Relaxed structures from a DFT study of the bcc Nb(110) / fcc Cu(111) junction

They can include metastable forms and reference structures, such as a clean host or a free molecule. Learned potentials proposed many of the starting structures, and made any amorphous part.

The stack (Cu67Nb50), relaxed in r2SCAN under constraints:
117
Lattice="8.6704 0 0 -2.3663 8.9199 0 0 0 33" pbc="T T F"
Nb 1.616 0.446 6.5
Nb 4.847 1.338 6.5
Nb -0.592 2.23 6.5
Nb 2.64 3.122 6.5
Nb 5.872 4.014 6.5
Nb 0.433 4.906 6.5
Nb 3.664 5.798 6.5
Nb -1.775 6.69 6.5
Nb 1.457 7.582 6.5
Nb 4.688 8.474 6.5
Nb 0 0 8.84
Nb 3.232 0.892 8.84
Nb 6.463 1.784 8.84
Nb 1.024 2.676 8.84
Nb 4.256 3.568 8.84
Nb -1.183 4.46 8.84
Nb 2.048 5.352 8.84
Nb 5.28 6.244 8.84
Nb -0.159 7.136 8.84
Nb 3.073 8.028 8.84
Nb 1.609 0.461 11.169
Nb 4.844 1.351 11.189
Nb 8.073 2.24 11.163
Nb 2.644 3.125 11.176
Nb 5.868 4.006 11.184
Nb 0.439 4.895 11.164
Nb 3.667 5.784 11.182
Nb -1.771 6.68 11.164
Nb 1.457 7.585 11.163
Nb 4.685 8.477 11.154
Nb 8.661 0.007 13.458
Nb 3.227 0.908 13.5
Nb 6.452 1.794 13.509
Nb 1.038 2.689 13.511
Nb 7.469 4.44 13.51
Nb 2.052 5.34 13.494
Nb 5.289 6.226 13.479
Nb -0.147 7.138 13.469
Nb 3.066 8.027 13.477
Nb 4.254 3.565 13.574
Nb 1.585 0.479 15.728
Nb 0.447 4.892 15.733
Nb -1.737 6.687 15.706
Nb 4.727 8.443 15.748
Nb 4.856 1.264 15.809
Nb 8.037 2.234 15.775
Nb 3.649 5.852 15.784
Nb 1.422 7.608 15.807
Nb 2.685 3.135 15.934
Nb 5.836 4.013 15.944
Cu 3.016 0.793 17.886
Cu 6.687 1.278 17.896
Cu 0.841 2.603 17.892
Cu -0.984 4.727 17.904
Cu 1.553 5.821 17.939
Cu 5.533 6.391 17.887
Cu -0.38 7.33 17.882
Cu 3.25 7.787 17.879
Cu -2.281 8.877 17.853
Cu 4.677 2.616 18.058
Cu 3.694 4.738 18.112
Cu 0.003 1.188 19.934
Cu 2.233 2.349 19.904
Cu 6.337 4.968 19.938
Cu 1.953 7.46 19.933
Cu 6.387 7.482 19.947
Cu 4.225 8.762 19.947
Cu 4.41 1.054 19.954
Cu 6.467 2.455 19.979
Cu -0.052 3.66 19.964
Cu -0.121 6.127 19.967
Cu 4.161 6.264 19.984
Cu -0.199 8.752 19.965
Cu 2.097 4.854 20.063
Cu 4.293 3.653 20.176
Cu 2.885 1.121 22.028
Cu 7.215 1.142 22.033
Cu 0.687 2.412 22.025
Cu 7.141 3.703 22.035
Cu -1.583 6.24 22.036
Cu 0.548 7.503 22.036
Cu 4.904 7.513 22.041
Cu -1.642 8.792 22.034
Cu 2.712 8.753 22.028
Cu 5.029 2.376 22.089
Cu 2.805 3.663 22.101
Cu 0.608 4.956 22.066
Cu 4.95 4.988 22.084
Cu 2.744 6.236 22.057
Cu 1.412 1.161 24.107
Cu 5.747 1.161 24.107
Cu 3.551 2.435 24.107
Cu 7.887 2.435 24.107
Cu 1.355 3.709 24.107
Cu 5.691 3.709 24.107
Cu -0.841 4.984 24.107
Cu 3.495 4.984 24.107
Cu 1.299 6.258 24.107
Cu 5.634 6.258 24.107
Cu -0.897 7.532 24.107
Cu 3.438 7.532 24.107
Cu 1.242 8.807 24.107
Cu 5.577 8.807 24.107
Cu -0.056 1.187 26.173
Cu 4.28 1.187 26.173
Cu 2.084 2.461 26.173
Cu 6.419 2.461 26.173
Cu -0.112 3.736 26.173
Cu 4.223 3.736 26.173
Cu 2.027 5.01 26.173
Cu 6.362 5.01 26.173
Cu -0.169 6.284 26.173
Cu 4.166 6.284 26.173
Cu 1.97 7.558 26.173
Cu 6.305 7.558 26.173
Cu -0.226 8.833 26.173
Cu 4.109 8.833 26.173

One of the parted halves (Nb50), relaxed in r2SCAN with the first 20 atoms held:
50
Lattice="8.6704 0 0 -2.3663 8.9199 0 0 0 33" pbc="T T F"
Nb 1.616 0.446 6.5
Nb 4.847 1.338 6.5
Nb -0.592 2.23 6.5
Nb 2.64 3.122 6.5
Nb 5.872 4.014 6.5
Nb 0.433 4.906 6.5
Nb 3.664 5.798 6.5
Nb -1.775 6.69 6.5
Nb 1.457 7.582 6.5
Nb 4.688 8.474 6.5
Nb 0 0 8.84
Nb 3.232 0.892 8.84
Nb 6.463 1.784 8.84
Nb 1.024 2.676 8.84
Nb 4.256 3.568 8.84
Nb -1.183 4.46 8.84
Nb 2.048 5.352 8.84
Nb 5.28 6.244 8.84
Nb -0.159 7.136 8.84
Nb 3.073 8.028 8.84
Nb 1.615 0.446 11.165
Nb 4.848 1.337 11.165
Nb 8.077 2.23 11.165
Nb 2.64 3.12 11.165
Nb 5.87 4.015 11.165
Nb 0.433 4.905 11.165
Nb 3.664 5.798 11.164
Nb -1.773 6.691 11.165
Nb 1.456 7.581 11.165
Nb 4.689 8.474 11.164
Nb 0 0 13.511
Nb 3.232 0.891 13.509
Nb 6.462 1.783 13.51
Nb 1.023 2.676 13.51
Nb 4.256 3.566 13.511
Nb -1.184 4.459 13.509
Nb 2.049 5.352 13.51
Nb 5.281 6.243 13.511
Nb -0.158 7.136 13.51
Nb 3.073 8.027 13.51
Nb 1.618 0.447 15.74
Nb 4.848 1.336 15.742
Nb 8.074 2.23 15.74
Nb 2.639 3.122 15.739
Nb 5.873 4.013 15.741
Nb 0.429 4.908 15.741
Nb 3.663 5.798 15.74
Nb -1.772 6.69 15.742
Nb 1.456 7.583 15.742
Nb 4.687 8.472 15.74

One of the parted halves (Cu70), relaxed in r2SCAN with the first 28 atoms held:
70
Lattice="8.6704 0 0 -2.3663 8.9199 0 0 0 33" pbc="T T F"
Cu 2.821 0.129 24.371
Cu 7.156 0.129 24.371
Cu 0.625 1.403 24.371
Cu 4.96 1.403 24.371
Cu 2.764 2.677 24.371
Cu 7.099 2.677 24.371
Cu 0.568 3.951 24.371
Cu 4.903 3.951 24.371
Cu 2.707 5.226 24.371
Cu 7.042 5.226 24.371
Cu 0.511 6.5 24.371
Cu 4.846 6.5 24.371
Cu -1.685 7.774 24.371
Cu 2.65 7.774 24.371
Cu 1.353 0.155 26.437
Cu 5.688 0.155 26.437
Cu 3.492 1.429 26.437
Cu 7.827 1.429 26.437
Cu 1.296 2.703 26.437
Cu 5.631 2.703 26.437
Cu -0.9 3.978 26.437
Cu 3.435 3.978 26.437
Cu 1.239 5.252 26.437
Cu 5.575 5.252 26.437
Cu -0.957 6.526 26.437
Cu 3.379 6.526 26.437
Cu 1.183 7.8 26.437
Cu 5.518 7.8 26.437
Cu 2.895 0.055 18.213
Cu 7.23 0.055 18.213
Cu 0.699 1.329 18.213
Cu 5.035 1.329 18.213
Cu 2.839 2.604 18.213
Cu 7.174 2.604 18.213
Cu 0.643 3.878 18.213
Cu 4.978 3.878 18.213
Cu 2.782 5.152 18.213
Cu 7.117 5.152 18.213
Cu 0.586 6.427 18.213
Cu 4.921 6.426 18.213
Cu -1.61 7.701 18.213
Cu 2.725 7.701 18.213
Cu 1.426 0.075 20.256
Cu 5.76 0.075 20.256
Cu 3.565 1.35 20.256
Cu 7.9 1.349 20.256
Cu 1.368 2.624 20.256
Cu 5.704 2.624 20.256
Cu -0.827 3.898 20.256
Cu 3.508 3.898 20.256
Cu 1.312 5.172 20.256
Cu 5.647 5.172 20.256
Cu -0.884 6.446 20.256
Cu 3.451 6.447 20.256
Cu 1.255 7.721 20.256
Cu 5.59 7.721 20.256
Cu 4.29 0.102 22.314
Cu 8.626 0.102 22.314
Cu 2.094 1.376 22.314
Cu 6.43 1.376 22.314
Cu -0.102 2.651 22.314
Cu 4.233 2.651 22.314
Cu 2.037 3.925 22.314
Cu 6.373 3.925 22.314
Cu -0.158 5.199 22.314
Cu 4.177 5.199 22.314
Cu 1.981 6.474 22.314
Cu 6.316 6.473 22.314
Cu -0.215 7.748 22.314
Cu 4.12 7.748 22.314
